Relaxed point defects in Al2SnO5 (Cmcm)

Each is one defect in a periodic cell, named by the atoms that it adds and removes. Nearby atoms may have rearranged, and its site needn't be the most stable one. Unless it was free, the lattice is the bulk crystal's, which may come from another functional.

Al in place of one O atom (Al21O49Sn10, charge -2, atomic moments summing to 0.8 μB), loosely relaxed in r2SCAN:
80
Lattice="0 -9.5711 0 0 0 10.0583 -9.092 -4.7855 0" pbc="T T T"
Al -9.022 -12.972 0.226
O -1.794 -7.852 0.232
O -7.267 -12.5 0.491
Al -7.227 -8.233 0.514
Al -3.643 -8.231 0.462
O -0.081 -3.034 0.544
O -5.434 -7.667 0.627
Al -1.908 -3.733 0.642
Al -5.44 -3.388 0.577
O -3.585 -2.937 0.574
O -3.724 -9.931 1.035
O -7.163 -9.927 1.063
O -1.795 -5.455 1.057
O -5.457 -5.133 1.123
O -0.046 -0.167 1.086
O -5.444 -12.126 2.515
Sn -7.486 -11.295 2.513
Sn -3.475 -11.288 2.516
Al -1.119 -9.511 2.515
O -7.228 -7.538 2.515
O -3.591 -7.427 2.515
Sn -1.551 -6.847 2.515
Sn -5.409 -6.548 2.514
O -1.952 -3.36 2.515
Sn -0.149 -2.232 2.515
O -5.457 -5.133 3.905
O -0.046 -0.169 3.945
O -7.165 -9.927 3.965
O -3.73 -9.931 3.996
O -1.796 -5.456 3.973
O -5.433 -7.667 4.402
Al -1.909 -3.733 4.387
O -7.269 -12.499 4.534
Al -7.227 -8.233 4.514
Al -5.442 -3.388 4.451
O -0.079 -3.034 4.485
O -3.587 -2.938 4.456
Al -3.643 -8.233 4.567
Al -9.023 -12.974 4.804
O -1.795 -7.853 4.8
Al -5.49 -6.024 5.528
Al -7.179 -10.829 5.565
Al -3.622 -10.839 5.601
O -7.31 -6.572 5.597
Al -0.034 -1.271 5.552
O -5.413 -11.357 5.699
Al -1.845 -6.153 5.652
O -9.042 -11.311 5.78
O -3.689 -6.539 5.75
O -1.808 -1.632 5.833
O -7.212 -9.114 6.148
O -1.864 -4.374 6.127
O -5.457 -4.33 6.107
O -3.789 -9.121 6.182
O -8.91 -13.969 6.262
Sn -9.034 -12.488 7.544
O -7.21 -11.622 7.545
Sn -7.27 -7.751 7.543
Sn -3.709 -7.721 7.544
O -9.054 -6.932 7.542
O -1.824 -6.9 7.544
O -5.531 -6.801 7.545
Sn -5.443 -2.994 7.543
Sn -1.814 -2.953 7.543
O -3.65 -2.128 7.541
O -8.912 -13.968 8.827
O -7.212 -9.114 8.938
O -3.789 -9.12 8.906
O -1.866 -4.374 8.96
O -5.453 -4.33 8.979
O -9.043 -11.311 9.308
O -3.688 -6.54 9.339
O -1.809 -1.63 9.252
O -5.41 -11.356 9.388
Al -1.845 -6.153 9.436
Al -7.178 -10.829 9.52
Al -3.621 -10.838 9.488
O -7.311 -6.572 9.49
Al -0.034 -1.27 9.537
Al -5.49 -6.024 9.558

Al in place of one Sn atom (Al21O50Sn9, charge -1), loosely relaxed in r2SCAN:
80
Lattice="0 -9.5711 0 0 0 10.0583 -9.092 -4.7855 0" pbc="T T T"
Al -7.33 -8.257 0.535
O -9.088 -7.767 0.522
Al -1.757 -3.467 0.547
Al -3.659 -8.257 0.561
Al 0 -8.347 0.582
Al -5.434 -3.471 0.558
O -7.276 -12.552 0.668
O -5.501 -7.764 0.711
O -1.815 -7.766 0.668
O -3.595 -2.978 0.708
O -7.315 -9.986 1.102
O -3.64 -9.981 1.112
O -5.454 -5.195 1.112
O -1.775 -5.2 1.108
O -9.088 -5.269 1.168
O -9.091 -12.258 2.513
O -5.428 -12.193 2.517
Sn -7.272 -11.359 2.512
Sn -3.53 -11.372 2.513
O -3.664 -7.407 2.51
O -7.458 -7.327 2.523
Sn -5.562 -6.585 2.514
Sn -1.819 -6.575 2.515
O -1.633 -2.543 2.501
Al 0.001 -1.659 2.51
O -7.317 -9.985 3.92
O -3.637 -9.982 3.914
O -5.451 -5.195 3.914
O -1.776 -5.202 3.925
O -0.004 -0.484 3.854
O -5.497 -7.764 4.316
O -3.589 -2.979 4.316
O -7.278 -12.552 4.358
Al -0.001 -8.348 4.44
O -1.816 -7.767 4.356
Al -7.334 -8.251 4.48
Al -3.658 -8.258 4.468
Al -5.433 -3.47 4.466
Al -1.761 -3.473 4.492
O -0.005 -2.984 4.505
Al -3.637 -10.861 5.546
Al -5.456 -6.076 5.544
Al -0.004 -1.34 5.491
O -5.447 -11.401 5.647
Al -7.281 -10.871 5.552
O -3.645 -6.616 5.647
Al -1.812 -6.088 5.557
O -7.252 -6.581 5.702
O 0 -6.599 5.723
O -1.844 -1.795 5.709
O -7.223 -9.156 6.128
O 0 -9.18 6.101
O -3.675 -9.146 6.116
O -5.418 -4.359 6.114
O -1.873 -4.373 6.136
O -7.258 -11.724 7.542
Sn -7.266 -7.778 7.538
Sn -3.653 -7.794 7.542
Sn -0.003 -7.82 7.54
O -5.442 -6.889 7.537
O -1.837 -6.937 7.54
Sn -5.438 -3.007 7.541
Sn -1.824 -2.993 7.547
O 0.001 -2.153 7.546
O -3.649 -2.105 7.545
O -7.22 -9.157 8.949
O 0.001 -9.179 8.98
O -3.675 -9.145 8.97
O -5.418 -4.359 8.968
O -1.869 -4.371 8.958
O -5.449 -11.401 9.435
O -7.247 -6.581 9.376
O -3.646 -6.616 9.437
O 0 -6.601 9.362
O -1.842 -1.794 9.382
Al -7.28 -10.872 9.528
Al -3.638 -10.862 9.539
Al -5.456 -6.074 9.54
Al -1.811 -6.087 9.534
Al -9.091 -6.126 9.588

Sn in place of one O atom (Al20O49Sn11, charge +2), loosely relaxed in r2SCAN:
80
Lattice="0 -9.5711 0 0 0 10.0583 -9.092 -4.7855 0" pbc="T T T"
Al -0.044 -8.295 0.292
Al -5.466 -3.384 0.434
O -7.359 -12.571 0.479
Al -7.282 -8.221 0.511
Al -1.892 -3.468 0.541
Al -3.577 -8.247 0.558
O -1.724 -7.756 0.704
O -5.436 -7.731 0.688
O -0.038 -2.964 0.677
O -3.705 -2.942 0.69
O -7.247 -9.939 1.047
O -3.641 -9.965 1.108
O -1.863 -5.184 1.095
O -0.038 -0.404 1.092
O -5.531 -5.154 1.157
O -5.708 -12.122 2.498
Sn -3.79 -11.338 2.515
Sn -7.707 -11.143 2.508
O -3.491 -7.423 2.511
O -7.285 -7.342 2.511
Sn -5.333 -6.694 2.513
Sn -1.591 -6.537 2.515
Sn -7.224 -4.445 2.521
O -1.933 -2.664 2.519
Sn -0.119 -1.863 2.513
O -3.647 -9.967 3.923
O -5.536 -5.154 3.874
O -1.867 -5.185 3.934
O -0.032 -0.403 3.935
O -7.241 -9.944 3.974
O -1.727 -7.759 4.324
O -5.437 -7.732 4.335
O -0.033 -2.965 4.35
O -3.71 -2.946 4.337
O -7.351 -12.578 4.546
Al -7.281 -8.225 4.513
Al -3.579 -8.25 4.472
Al -1.891 -3.467 4.484
Al -5.463 -3.39 4.608
Al -0.044 -8.292 4.737
Al -7.282 -10.83 5.608
Al -3.644 -10.829 5.563
O -3.636 -6.601 5.626
Al -5.45 -6.075 5.565
Al -1.856 -6.029 5.576
Al -0.04 -1.339 5.594
O -5.471 -11.363 5.701
O -7.28 -6.578 5.666
O -0.035 -6.576 5.74
O -1.851 -1.818 5.663
O -7.274 -9.113 6.142
O -3.598 -9.118 6.115
O -5.425 -4.368 6.142
O -1.884 -4.332 6.127
O -0.075 -9.211 6.228
O -7.282 -11.682 7.546
Sn -3.65 -7.778 7.544
Sn -7.274 -7.744 7.541
Sn -0.038 -7.732 7.541
O -5.449 -6.866 7.545
O -1.865 -6.863 7.535
Sn -5.454 -2.979 7.547
Sn -1.856 -2.977 7.541
O -3.656 -2.071 7.537
O -0.02 -2.131 7.541
O -0.076 -9.21 8.856
O -7.276 -9.111 8.939
O -3.594 -9.118 8.974
O -5.427 -4.364 8.954
O -1.887 -4.332 8.957
O -0.041 -6.574 9.34
O -5.468 -11.359 9.387
O -7.282 -6.578 9.42
O -1.852 -1.817 9.418
Al -7.284 -10.829 9.472
Al -3.642 -10.828 9.529
O -3.633 -6.6 9.457
Al -5.45 -6.073 9.523
Al -1.855 -6.028 9.513
Al -0.041 -1.337 9.491

Sn in place of one O atom (Al20O49Sn11, charge +4), loosely relaxed in r2SCAN:
80
Lattice="0 -9.5711 0 0 0 10.0583 -9.092 -4.7855 0" pbc="T T T"
Al -0.063 -8.292 0.338
Al -3.556 -8.258 0.524
Al -7.258 -8.184 0.485
Al -1.929 -3.502 0.499
Al -5.476 -3.361 0.543
O -1.742 -7.765 0.576
O -3.71 -2.938 0.614
O -5.422 -7.714 0.717
O -0.033 -2.974 0.684
O -7.249 -9.915 1.022
O -7.464 -12.763 1.056
O -3.611 -9.963 1.091
O -1.906 -5.199 1.07
O -8.993 -5.192 1.224
O -5.668 -5.137 1.233
O -5.59 -12.106 2.526
Sn -3.756 -11.295 2.514
Sn -7.644 -11.117 2.513
O -3.389 -7.441 2.506
O -7.274 -7.062 2.525
Sn -5.21 -6.717 2.513
Sn -1.509 -6.49 2.512
Sn -7.318 -4.699 2.516
O -2.007 -2.754 2.505
Sn -0.212 -2.01 2.514
O -9.002 -5.198 3.812
O -5.664 -5.136 3.793
O -3.605 -9.963 3.938
O -7.476 -12.765 3.969
O -7.251 -9.914 4.002
O -1.911 -5.2 3.954
O -5.416 -7.713 4.311
O -0.039 -2.978 4.342
O -1.747 -7.764 4.448
O -3.701 -2.938 4.415
Al -3.558 -8.26 4.508
Al -7.259 -8.18 4.533
Al -1.925 -3.505 4.532
Al -5.47 -3.356 4.477
Al -0.069 -8.293 4.691
O -5.593 -11.402 5.607
Al -3.673 -10.849 5.559
O -7.282 -6.56 5.633
Al -5.461 -6.056 5.573
Al -1.84 -6.067 5.573
Al -0.026 -1.352 5.601
O -8.992 -11.423 5.679
Al -7.276 -10.682 5.709
O -3.653 -6.579 5.667
O -1.837 -1.807 5.683
O -3.681 -9.134 6.134
O -5.546 -4.333 6.056
O -9.053 -14.003 6.178
O -7.251 -9.013 6.17
O -1.817 -4.363 6.153
Sn -9.072 -12.561 7.544
O -7.266 -11.599 7.54
Sn -3.652 -7.765 7.544
Sn -7.264 -7.634 7.54
O -1.798 -6.906 7.548
O -5.449 -6.786 7.543
Sn -5.497 -3.03 7.54
Sn -1.866 -2.977 7.543
O -3.717 -2.099 7.542
O -0.024 -2.088 7.546
O -9.049 -14.005 8.911
O -7.252 -9.015 8.909
O -1.824 -4.361 8.935
O -3.681 -9.133 8.954
O -5.547 -4.335 9.024
O -8.988 -11.424 9.406
Al -7.275 -10.683 9.374
O -7.28 -6.562 9.45
O -3.655 -6.579 9.422
O -1.84 -1.807 9.408
O -5.594 -11.404 9.474
Al -3.677 -10.848 9.528
Al -5.463 -6.058 9.51
Al -1.84 -6.068 9.51
Al -0.025 -1.356 9.479

Sn in place of one O atom (Al20O49Sn11, charge +6), loosely relaxed in r2SCAN:
80
Lattice="0 -9.5711 0 0 0 10.0583 -9.092 -4.7855 0" pbc="T T T"
Al -3.596 -8.346 0.507
Al -5.495 -3.561 0.505
Al -7.23 -8.203 0.606
O -5.349 -7.739 0.581
Al -1.862 -3.418 0.606
O -3.742 -2.954 0.581
O -7.288 -12.49 0.689
Al 0 -8.363 0.708
O -1.804 -7.704 0.69
O 0 -3.02 0.681
O -3.74 -10.022 1.051
O -5.35 -5.236 1.051
O -0.001 -0.489 1.147
O -7.205 -9.92 1.155
O -1.888 -5.135 1.155
Sn -3.697 -11.349 2.49
O -7.209 -7.467 2.478
O 0 -7.467 2.47
Sn -5.395 -6.561 2.49
O -1.883 -2.682 2.478
Sn 0 -1.898 2.476
Sn -7.273 -11.307 2.569
Sn -1.819 -6.522 2.569
O -5.501 -12.252 2.654
O -3.591 -7.466 2.654
O -9.091 -5.303 3.843
O -3.581 -9.995 3.907
O -5.511 -5.208 3.907
O -7.21 -9.914 3.973
O -1.88 -5.129 3.973
Al 0 -8.415 4.281
O 0 -2.999 4.295
Al -3.677 -8.291 4.45
Al -7.275 -8.188 4.388
O -5.469 -7.759 4.428
Al -1.816 -3.404 4.39
O -3.622 -2.975 4.428
O -7.448 -12.376 4.457
O -1.644 -7.59 4.457
Al -5.413 -3.505 4.451
Al -3.594 -10.854 5.529
Al -7.054 -10.84 5.492
Al -5.497 -6.068 5.53
Al -2.037 -6.054 5.492
Al 0.001 -1.379 5.467
O -5.392 -11.328 5.738
O -7.294 -6.669 5.687
O -3.698 -6.541 5.742
O -1.797 -1.883 5.687
O -0.001 -9.222 5.958
O -3.515 -9.118 6.093
O -5.575 -4.333 6.094
O -7.655 -9.24 6.273
O -1.441 -4.451 6.273
O -7.636 -11.654 7.121
O -1.447 -6.864 7.117
Sn -9.09 -12.989 7.544
Sn -3.569 -7.762 7.508
Sn -5.522 -2.975 7.508
Sn -7.216 -7.64 7.559
O -5.411 -6.904 7.588
Sn -0.001 -5.19 7.648
Sn -1.879 -2.853 7.559
O -3.683 -2.115 7.588
O -0.001 -2.125 7.603
O -7.544 -9.224 8.863
O -3.484 -9.143 8.914
O -5.609 -4.358 8.913
O -1.549 -4.438 8.861
O 0 -9.226 9.114
O -5.593 -11.313 9.201
O -3.499 -6.525 9.197
O -0.001 -6.528 9.276
O -7.254 -6.67 9.442
O -1.838 -1.884 9.441
Al -3.697 -10.881 9.472
Al -5.395 -6.096 9.472
Al 0 -1.402 9.602
Al -7.251 -10.882 9.733
Al -1.841 -6.096 9.733

Sn in place of one O atom (Al20O49Sn11, charge -2), loosely relaxed in r2SCAN:
80
Lattice="0 -9.5711 0 0 0 10.0583 -9.092 -4.7855 0" pbc="T T T"
Al -8.976 -13.043 0.27
O -7.217 -12.565 0.282
O -1.757 -7.83 0.331
Al -3.623 -8.197 0.494
Al -5.463 -3.47 0.517
Al -1.875 -3.525 0.52
Al -7.254 -8.307 0.57
O -0.01 -3.004 0.627
O -3.661 -2.898 0.576
O -5.445 -7.746 0.665
O -2.183 -5.222 0.948
O -8.851 -5.13 1.009
O -7.206 -10.024 1.09
O -3.576 -9.945 1.13
O -5.482 -5.192 1.087
O -5.484 -12.258 2.513
Sn -7.586 -11.465 2.506
Sn -3.637 -11.451 2.516
Sn -1.53 -9.173 2.514
O -7.278 -7.459 2.515
O -3.557 -7.387 2.518
Sn -5.408 -6.566 2.513
Sn -1.495 -6.218 2.526
O -1.954 -3.102 2.516
Sn -0.095 -1.904 2.515
O -7.216 -10.026 3.927
O -3.578 -9.946 3.9
O -5.487 -5.191 3.938
O -8.861 -5.126 4.026
O -2.205 -5.219 4.092
O -5.448 -7.745 4.364
O -0.011 -3.004 4.402
Al -7.256 -8.309 4.451
Al -3.629 -8.199 4.538
Al -5.474 -3.466 4.504
Al -1.878 -3.523 4.513
O -3.665 -2.898 4.455
O -7.237 -12.559 4.716
O -1.767 -7.834 4.717
Al -8.993 -13.044 4.774
Al -7.21 -10.865 5.57
Al -3.615 -10.854 5.563
Al -9.047 -6.092 5.588
Al -5.473 -6.063 5.568
Al -1.872 -6.107 5.635
O -7.259 -6.603 5.707
O -3.693 -6.616 5.748
O -1.785 -1.774 5.668
O -9.085 -11.321 5.756
O -5.402 -11.315 5.752
O -3.699 -9.155 6.139
O -7.248 -9.142 6.122
O -5.369 -4.355 6.15
O -1.762 -4.354 6.174
O -9.066 -13.984 6.28
Sn -9.079 -12.483 7.549
O -7.24 -11.661 7.541
Sn -7.259 -7.793 7.54
Sn -3.668 -7.79 7.544
O -9.067 -6.911 7.545
O -5.475 -6.892 7.548
O -1.849 -6.886 7.546
Sn -5.417 -2.957 7.541
Sn -1.79 -2.966 7.545
O -3.579 -2.094 7.536
O -9.072 -13.981 8.819
O -5.346 -4.358 8.93
O -1.77 -4.354 8.918
O -3.685 -9.153 8.952
O -7.244 -9.141 8.957
O -9.08 -11.319 9.335
O -5.391 -11.309 9.322
O -3.685 -6.619 9.347
O -7.257 -6.604 9.382
O -1.785 -1.774 9.417
Al -7.201 -10.866 9.507
Al -3.61 -10.851 9.526
Al -9.045 -6.092 9.502
Al -5.468 -6.065 9.515
Al -1.865 -6.109 9.46

Sn in place of one O atom (Al20O49Sn11, charge -4), loosely relaxed in r2SCAN:
80
Lattice="0 -9.5711 0 0 0 10.0583 -9.092 -4.7855 0" pbc="T T T"
Al -3.565 -8.274 0.367
O -1.831 -7.838 0.436
Al -5.58 -3.452 0.43
O -7.327 -12.568 0.648
Al -0.037 -8.254 0.562
Al -7.239 -8.273 0.663
Al -1.832 -3.529 0.655
O -3.71 -3.03 0.713
O -5.362 -7.855 0.767
O -9.087 -8.054 0.855
O -9.085 -5.285 0.901
O -3.507 -9.976 0.999
O -5.55 -5.175 1.017
O -7.05 -9.935 1.405
O -2.009 -5.219 1.364
Sn -9.089 -6.601 2.328
Sn -3.848 -11.331 2.362
O -0.196 -8.045 2.438
O -7.181 -7.281 2.408
Sn -5.194 -6.556 2.359
O -1.893 -2.535 2.394
O -5.706 -12.037 2.676
O -3.33 -7.275 2.686
Sn -7.688 -11.093 2.894
Sn -1.414 -6.331 2.897
O -3.487 -9.932 3.72
O -5.499 -5.161 3.727
O -9.081 -8.133 3.869
O -0.013 -0.693 3.96
Al -7.238 -8.134 4.092
O -5.421 -7.766 4.062
Al -1.823 -3.347 4.108
O -3.625 -2.939 4.083
Al -0.042 -8.525 4.266
Al -3.46 -8.216 4.337
O -2.215 -5.055 4.326
Al -5.625 -3.436 4.307
O -7.469 -12.56 4.354
O -6.898 -9.854 4.388
O -1.64 -7.657 4.519
Al -3.409 -10.898 5.257
Al -5.654 -6.114 5.271
O -7.346 -6.848 5.442
O -1.707 -2.057 5.493
O -5.104 -11.525 5.554
O -3.971 -6.751 5.571
Al -9.061 -6.014 5.745
O -3.236 -9.254 5.93
O -5.886 -4.464 5.899
O -9.091 -13.839 6.041
Al -6.458 -10.493 6.029
Al -2.566 -5.747 5.985
Sn -0.004 -4.954 6.399
O -3.347 -4.338 6.724
O -5.74 -9.075 6.75
O -6.866 -11.724 7.331
Sn -3.968 -8.052 7.331
Sn -5.13 -3.313 7.305
O -2.213 -6.924 7.407
Sn -9.071 -12.349 7.484
O -8.976 -6.564 7.496
Sn -7.285 -7.985 7.647
O -5.562 -6.792 7.729
Sn -1.822 -3.225 7.658
O -3.577 -2.075 7.782
O -9.038 -13.769 8.856
O -3.682 -9.197 8.872
O -5.535 -4.358 8.898
O -7.17 -9.239 9.194
O -1.977 -4.479 9.192
Al -9.06 -5.932 9.261
O -1.699 -1.918 9.441
Al -3.67 -10.914 9.47
O -7.332 -6.7 9.516
Al -5.474 -6.076 9.451
O -5.461 -11.365 9.64
O -3.715 -6.589 9.579
O -9.089 -11.246 9.658
Al -1.919 -6.157 9.785
Al -7.223 -10.895 9.884

Sn in place of one O atom (Al20O49Sn11, charge +3, atomic moments summing to 0.9 μB), relaxed in r2SCAN:
80
Lattice="0 -9.5711 0 0 0 10.0583 -9.092 -4.7855 0" pbc="T T T"
Al -0.082 -8.301 0.327
Al -3.569 -8.253 0.53
Al -7.265 -8.196 0.533
Al -1.902 -3.487 0.513
Al -5.452 -3.374 0.524
O -1.757 -7.744 0.576
O -3.691 -2.929 0.626
O -5.411 -7.725 0.697
O -0.044 -2.965 0.668
O -7.455 -12.742 0.973
O -7.256 -9.946 1.014
O -3.623 -9.963 1.093
O -1.889 -5.191 1.073
O -0.067 -0.409 1.149
O -5.522 -5.154 1.19
O -5.6 -12.125 2.519
Sn -3.738 -11.31 2.514
Sn -7.664 -11.121 2.513
O -7.27 -7.439 2.517
O -3.42 -7.437 2.51
Sn -5.273 -6.733 2.513
Sn -1.54 -6.499 2.513
Sn -7.271 -4.614 2.514
O -1.957 -2.719 2.51
Sn -0.137 -1.952 2.513
O -5.519 -5.154 3.836
O -3.621 -9.963 3.935
O -0.071 -0.409 3.878
O -7.257 -9.945 4.012
O -1.893 -5.191 3.953
O -7.458 -12.742 4.055
O -5.409 -7.725 4.33
O -0.047 -2.965 4.358
O -3.687 -2.928 4.402
Al -3.57 -8.254 4.5
Al -7.265 -8.195 4.492
O -1.758 -7.744 4.451
Al -1.901 -3.489 4.516
Al -5.451 -3.371 4.499
Al -0.084 -8.301 4.7
O -5.575 -11.399 5.618
Al -3.67 -10.841 5.563
O -7.281 -6.554 5.609
Al -5.455 -6.054 5.558
Al -1.843 -6.056 5.577
Al -0.038 -1.341 5.586
O -9.012 -11.408 5.694
Al -7.277 -10.693 5.704
O -3.649 -6.571 5.685
O -1.851 -1.798 5.709
O -3.675 -9.126 6.134
O -5.546 -4.332 6.076
O -1.827 -4.349 6.148
O -9.05 -13.993 6.196
O -7.253 -9.015 6.16
Sn -9.077 -12.544 7.543
O -7.266 -11.589 7.542
Sn -3.655 -7.753 7.543
Sn -7.268 -7.64 7.542
O -1.804 -6.896 7.545
O -5.459 -6.791 7.542
Sn -5.498 -3.018 7.541
Sn -1.864 -2.964 7.543
O -3.72 -2.093 7.543
O -0.017 -2.089 7.544
O -9.049 -13.993 8.889
O -7.252 -9.016 8.924
O -1.83 -4.348 8.938
O -3.675 -9.126 8.953
O -5.546 -4.333 9.006
O -9.009 -11.408 9.391
Al -7.276 -10.693 9.381
O -3.649 -6.572 9.402
O -1.851 -1.798 9.379
O -5.576 -11.4 9.466
Al -3.671 -10.84 9.524
O -7.28 -6.554 9.475
Al -5.455 -6.055 9.525
Al -1.842 -6.056 9.508
Al -0.037 -1.341 9.499

Sn in place of one O atom (Al20O49Sn11, charge +1, atomic moments summing to 0.8 μB), loosely relaxed in r2SCAN:
80
Lattice="0 -9.5711 0 0 0 10.0583 -9.092 -4.7855 0" pbc="T T T"
Al -0.058 -8.278 0.273
O -7.337 -12.61 0.39
Al -5.447 -3.391 0.435
Al -7.279 -8.248 0.532
Al -3.584 -8.241 0.549
Al -1.885 -3.462 0.527
O -1.762 -7.743 0.605
O -5.439 -7.729 0.686
O -0.033 -2.955 0.67
O -3.681 -2.923 0.664
O -7.267 -9.976 1.05
O -3.632 -9.958 1.106
O -5.481 -5.151 1.133
O -1.93 -5.164 1.079
O -0.082 -0.38 1.085
O -5.629 -12.156 2.497
Sn -3.76 -11.333 2.514
Sn -7.703 -11.198 2.511
O -7.28 -7.478 2.512
O -3.508 -7.415 2.512
Sn -5.366 -6.663 2.514
Sn -1.605 -6.495 2.514
Sn -7.267 -4.407 2.519
O -1.898 -2.643 2.518
Sn -0.065 -1.845 2.513
O -3.637 -9.959 3.924
O -1.938 -5.165 3.949
O -5.484 -5.15 3.898
O -0.08 -0.38 3.942
O -7.262 -9.979 3.974
O -5.44 -7.73 4.339
O -1.764 -7.745 4.423
O -0.03 -2.956 4.356
O -3.687 -2.925 4.363
Al -7.278 -8.251 4.493
Al -3.586 -8.242 4.481
Al -1.886 -3.461 4.497
O -7.332 -12.615 4.633
Al -5.446 -3.397 4.607
Al -0.059 -8.277 4.754
Al -7.276 -10.856 5.607
Al -3.64 -10.826 5.563
Al -5.457 -6.069 5.567
Al -1.874 -6.038 5.571
Al -0.034 -1.328 5.592
O -5.457 -11.356 5.707
O -7.284 -6.576 5.657
O -3.66 -6.593 5.662
O -0.035 -6.561 5.742
O -1.842 -1.808 5.676
O -7.267 -9.123 6.133
O -3.631 -9.121 6.123
O -1.857 -4.334 6.136
O -0.076 -9.21 6.241
O -5.395 -4.366 6.154
O -7.278 -11.677 7.544
Sn -7.278 -7.76 7.541
Sn -3.659 -7.771 7.543
Sn -0.036 -7.724 7.541
O -5.471 -6.873 7.545
O -1.865 -6.868 7.537
Sn -5.45 -2.975 7.547
Sn -1.851 -2.974 7.542
O -3.648 -2.07 7.538
O -0.012 -2.135 7.541
O -0.079 -9.209 8.843
O -7.268 -9.122 8.95
O -5.396 -4.362 8.942
O -1.861 -4.334 8.947
O -3.628 -9.12 8.965
O -0.039 -6.559 9.337
O -5.455 -11.353 9.381
O -7.285 -6.576 9.429
O -3.657 -6.593 9.422
O -1.842 -1.806 9.405
Al -7.278 -10.855 9.476
Al -3.638 -10.825 9.526
Al -5.457 -6.068 9.522
Al -1.873 -6.037 9.516
Al -0.034 -1.326 9.492

Sn in place of one O atom (Al20O49Sn11, charge +5, atomic moments summing to 0.7 μB), loosely relaxed in r2SCAN:
80
Lattice="0 -9.5711 0 0 0 10.0583 -9.092 -4.7855 0" pbc="T T T"
Al -0.069 -8.29 0.347
Al -3.582 -8.259 0.527
Al -7.276 -8.174 0.46
Al -1.902 -3.495 0.488
Al -5.429 -3.387 0.52
O -3.683 -2.945 0.621
O -1.734 -7.768 0.669
O -5.445 -7.715 0.709
O -0.034 -2.96 0.668
O -7.314 -9.908 1.004
O -7.506 -12.711 1.108
O -3.632 -9.965 1.091
O -1.849 -5.2 1.066
O -8.986 -5.193 1.219
O -5.694 -5.126 1.233
O -5.532 -12.111 2.524
Sn -3.692 -11.298 2.514
Sn -7.361 -11.108 2.513
O -3.458 -7.455 2.508
O -7.289 -7.069 2.525
Sn -5.266 -6.72 2.513
Sn -1.637 -6.509 2.513
Sn -7.345 -4.691 2.516
O -1.982 -2.783 2.507
Sn -0.205 -2.01 2.513
O -8.991 -5.194 3.812
O -5.691 -5.124 3.793
O -7.517 -12.71 3.915
O -3.627 -9.965 3.938
O -7.317 -9.906 4.019
O -1.853 -5.2 3.961
O -5.44 -7.713 4.319
O -1.739 -7.767 4.357
O -0.039 -2.96 4.359
O -3.676 -2.944 4.407
Al -3.583 -8.26 4.503
Al -1.9 -3.497 4.544
Al -5.423 -3.384 4.502
Al -7.276 -8.169 4.558
Al -0.074 -8.29 4.68
O -5.605 -11.417 5.584
Al -3.671 -10.848 5.563
O -3.638 -6.59 5.636
Al -5.457 -6.07 5.583
Al -1.83 -6.054 5.595
Al -0.029 -1.351 5.614
O -9.014 -11.431 5.693
Al -7.293 -10.691 5.731
O -7.28 -6.555 5.651
O -1.842 -1.8 5.688
O -3.668 -9.132 6.127
O -5.524 -4.346 6.064
O -9.064 -13.997 6.168
O -7.248 -9.02 6.177
O -1.827 -4.355 6.158
Sn -9.083 -12.569 7.543
O -7.267 -11.605 7.541
Sn -3.648 -7.777 7.544
Sn -7.263 -7.63 7.54
O -1.81 -6.9 7.546
O -5.433 -6.792 7.543
Sn -5.497 -3.037 7.541
Sn -1.871 -2.963 7.544
O -3.73 -2.088 7.543
O -0.025 -2.086 7.545
O -9.062 -13.998 8.919
O -7.248 -9.023 8.901
O -1.831 -4.354 8.93
O -3.667 -9.132 8.96
O -5.526 -4.348 9.017
O -9.011 -11.432 9.392
Al -7.292 -10.693 9.351
O -7.28 -6.557 9.432
O -1.843 -1.801 9.403
O -5.606 -11.418 9.498
Al -3.674 -10.848 9.524
O -3.639 -6.591 9.453
Al -5.458 -6.072 9.501
Al -1.83 -6.054 9.491
Al -0.028 -1.353 9.469

Sn in place of one O atom (Al20O49Sn11, charge -1, atomic moments summing to 0.8 μB), loosely relaxed in r2SCAN:
80
Lattice="0 -9.5711 0 0 0 10.0583 -9.092 -4.7855 0" pbc="T T T"
Al -9 -13.041 0.253
O -1.765 -7.842 0.337
O -7.256 -12.537 0.38
Al -7.244 -8.274 0.541
Al -3.645 -8.202 0.471
Al -5.487 -3.465 0.517
O -9.09 -7.764 0.63
O -5.443 -7.726 0.65
Al -1.848 -3.529 0.551
O -3.665 -2.938 0.616
O -1.935 -5.256 1.016
O -8.895 -5.107 1.041
O -7.18 -9.98 1.078
O -3.604 -9.956 1.134
O -5.48 -5.18 1.09
O -5.545 -12.236 2.515
Sn -3.677 -11.484 2.516
Sn -7.541 -11.359 2.509
Sn -1.65 -9.278 2.514
O -7.26 -7.446 2.514
O -3.568 -7.374 2.514
Sn -5.414 -6.549 2.513
Sn -1.51 -6.478 2.52
O -1.927 -3.042 2.516
Sn -0.054 -1.894 2.516
O -7.189 -9.981 3.943
O -3.607 -9.957 3.898
O -5.482 -5.179 3.934
O -1.951 -5.256 4.019
O -8.899 -5.108 3.992
O -9.09 -7.766 4.399
O -5.444 -7.726 4.377
O -3.667 -2.939 4.416
Al -7.244 -8.276 4.482
Al -5.494 -3.461 4.506
Al -1.85 -3.529 4.482
O -7.269 -12.533 4.629
Al -3.649 -8.205 4.562
O -1.773 -7.846 4.709
Al -9.01 -13.043 4.781
Al -3.62 -10.864 5.564
Al -7.211 -10.85 5.572
Al -9.06 -6.095 5.579
Al -5.467 -6.056 5.565
Al -1.847 -6.107 5.627
O -5.41 -11.34 5.725
O -7.261 -6.593 5.704
O -3.671 -6.594 5.721
O -1.798 -1.784 5.652
O -9.077 -11.329 5.762
O -3.71 -9.158 6.143
O -7.25 -9.133 6.134
O -5.41 -4.351 6.144
O -1.824 -4.357 6.15
O -9.053 -13.991 6.272
Sn -9.07 -12.493 7.545
O -7.234 -11.66 7.543
Sn -7.258 -7.771 7.541
Sn -3.658 -7.783 7.544
O -9.085 -6.921 7.543
O -1.841 -6.89 7.545
Sn -5.42 -2.966 7.542
Sn -1.804 -2.985 7.545
O -3.59 -2.092 7.536
O -5.459 -6.88 7.55
O -9.061 -13.99 8.82
O -3.698 -9.155 8.948
O -7.25 -9.132 8.948
O -5.392 -4.352 8.938
O -1.828 -4.356 8.942
O -9.074 -11.329 9.327
O -5.401 -11.335 9.353
O -7.262 -6.592 9.384
O -3.665 -6.596 9.374
O -1.799 -1.784 9.433
Al -3.616 -10.86 9.526
Al -7.205 -10.85 9.508
Al -9.06 -6.094 9.511
Al -5.464 -6.059 9.517
Al -1.842 -6.106 9.467
